Relaxed surfaces of VCuK2Se4 (Fddd)

Miller indices refer to the conventional cell with roughly a = 5.5 Å, b = 13.3 Å, c = 23.4 Å. A slab's termination, or an adsorbate's site, needn't be the most stable one. Unless it was free, the lattice is the bulk crystal's, which may come from another functional.

A (001) slab (2 Cu, 4 K, 8 Se and 2 V atoms), relaxed in r2SCAN+rVV10:
16
Lattice="5.5345 0 0 2.7672 6.5861 0 0 0 24.7625" pbc="T T F"
K 4.151 3.293 7.974
Se 1.478 1.346 8.078
Se 6.823 5.24 8.078
Cu 0 0 9.388
V 2.767 0 9.412
Se 4.088 1.314 10.764
Se 4.213 5.272 10.764
K 1.384 3.293 11.1
K 0 0 13.663
Se 2.83 1.979 13.999
Se 5.472 4.607 13.999
Cu 1.384 3.293 15.374
V 4.151 3.293 15.35
Se 5.44 1.947 16.684
Se 2.862 4.639 16.684
K 2.767 0 16.789

A (001) slab (4 Cu, 8 K, 16 Se and 4 V atoms), relaxed in r2SCAN+rVV10:
32
Lattice="5.5345 0 0 0 13.508 0 0 0 25.4487" pbc="T T F"
K 0.623 0.352 8.409
K 3.528 7.106 8.409
Se 3.41 2.357 8.488
Se 0.821 5.052 8.456
Se 0.741 9.111 8.488
Se 3.33 11.806 8.456
V 2.114 3.718 9.794
Cu 4.875 3.729 9.807
V 2.037 10.472 9.794
Cu 4.811 10.483 9.807
Se 0.82 2.402 11.148
Se 3.407 5.076 11.146
Se 3.331 9.156 11.148
Se 0.743 11.83 11.146
K 3.529 0.203 11.452
K 0.622 6.957 11.452
K 3.389 3.34 13.996
K 0.762 10.094 13.996
Se 0.564 1.141 14.301
Se 0.64 5.221 14.302
Se 3.587 7.895 14.301
Se 3.511 11.975 14.302
Cu 2.107 6.568 15.642
Cu 2.043 13.322 15.642
V 4.881 6.579 15.655
V 4.804 13.333 15.655
Se 3.508 1.186 16.961
K 0.761 3.191 17.039
Se 3.588 5.245 16.993
Se 0.642 7.94 16.961
K 3.39 9.945 17.039
Se 0.563 11.999 16.993

A (013) slab (8 Cu, 16 K, 32 Se and 8 V atoms), relaxed in r2SCAN+rVV10:
64
Lattice="5.5345 0 0 0 23.0104 0 0 0 29.3471" pbc="T T F"
Se 0.229 10.959 7.87
Se 1.154 22.464 7.87
Se 4.126 1.76 9.228
Se 2.792 13.265 9.228
K 0.016 8.012 9.51
K 1.368 19.517 9.51
V 1.5 11.417 9.676
Cu 4.27 11.429 9.655
Cu 2.648 22.934 9.655
V 5.418 22.922 9.676
K 1.333 3.339 9.977
K 0.05 14.844 9.977
Se 2.815 9.588 10.146
Se 4.103 21.093 10.146
Se 3.88 5.333 10.936
Se 3.039 16.838 10.936
Se 1.208 0.344 11.534
Se 0.175 11.849 11.534
Se 1.304 7.544 12.565
Se 0.079 19.049 12.565
K 4.045 1.941 12.735
K 2.873 13.447 12.735
Cu 5.385 5.66 12.786
Cu 1.534 17.166 12.786
V 2.619 5.689 12.85
V 4.299 17.194 12.85
Se 1.322 3.833 13.298
K 4.031 9.386 13.291
Se 0.062 15.339 13.298
K 2.887 20.891 13.291
Se 3.961 6.053 14.655
Se 1.194 10.913 14.692
Se 2.957 17.559 14.655
Se 0.19 22.418 14.692
Se 2.829 1.627 16.049
Se 4.089 13.132 16.049
K 1.264 7.58 16.056
K 0.12 19.085 16.056
V 5.386 11.277 16.497
V 1.532 22.782 16.497
K 0.106 3.519 16.612
Cu 2.617 11.305 16.561
K 1.278 15.025 16.612
Cu 4.301 22.811 16.561
Se 4.072 9.422 16.782
Se 2.846 20.927 16.782
Se 2.943 5.117 17.813
Se 3.975 16.622 17.813
Se 0.271 0.128 18.411
Se 1.112 11.633 18.411
Se 0.048 7.378 19.201
Se 1.335 18.883 19.201
K 2.818 2.122 19.37
K 4.1 13.627 19.37
Cu 1.502 5.537 19.692
V 4.267 5.549 19.671
Cu 5.416 17.042 19.692
V 2.651 17.054 19.671
K 2.783 8.954 19.837
K 4.135 20.459 19.837
Se 0.025 3.701 20.119
Se 1.359 15.206 20.119
Se 2.996 6.007 21.478
Se 3.922 17.512 21.478

A (012) slab (6 Cu, 12 K, 24 Se and 6 V atoms), relaxed in r2SCAN+rVV10 with the first 20 atoms held:
48
Lattice="5.5345 0 0 2.7672 17.6804 0 0 0 30.3129" pbc="T T F"
Se 4.077 4.802 12.173
K 5.534 14.849 12.827
K 4.151 1.351 13.093
Se 5.609 11.399 13.746
Se 1.458 6.792 13.955
V 2.767 4.907 14.058
Cu 5.534 4.907 14.058
Se 1.458 3.022 14.161
Se 2.841 16.095 14.37
K 4.151 8.463 15.023
K 2.767 12.644 15.29
Se 4.077 5.012 15.943
Se 2.693 0.405 16.152
V 4.151 16.2 16.255
Cu 6.918 16.2 16.255
Se 5.46 14.315 16.358
Se 6.844 9.708 16.566
K 5.534 2.076 17.22
K 1.384 6.258 17.486
Se 2.841 16.306 18.14
Se 4.003 17.404 7.849
K 4.171 14.161 8.952
Se 4.223 1.806 9.577
Cu 5.5 17.607 9.682
V 8.268 17.574 9.705
Se 6.939 15.702 9.863
Se 5.701 11.217 9.961
K 1.435 3.199 10.751
K 5.465 7.924 11.181
Se 1.299 0.014 11.608
Cu 4.2 11.3 11.819
Se 2.734 13.18 11.847
V 6.957 11.306 11.876
Se 2.724 9.41 12.002
Se 4.194 11.697 18.31
V 5.495 9.801 18.437
Se 4.184 7.927 18.466
Cu 2.718 9.808 18.494
Se 2.852 3.413 18.705
K 6.987 13.183 19.132
K 2.715 0.228 19.562
Se 5.514 5.405 20.449
Se 6.751 9.89 20.351
Cu 1.419 3.5 20.631
V 4.184 3.533 20.608
Se 5.462 1.621 20.735
K 2.747 6.946 21.36
Se 2.915 3.703 22.464
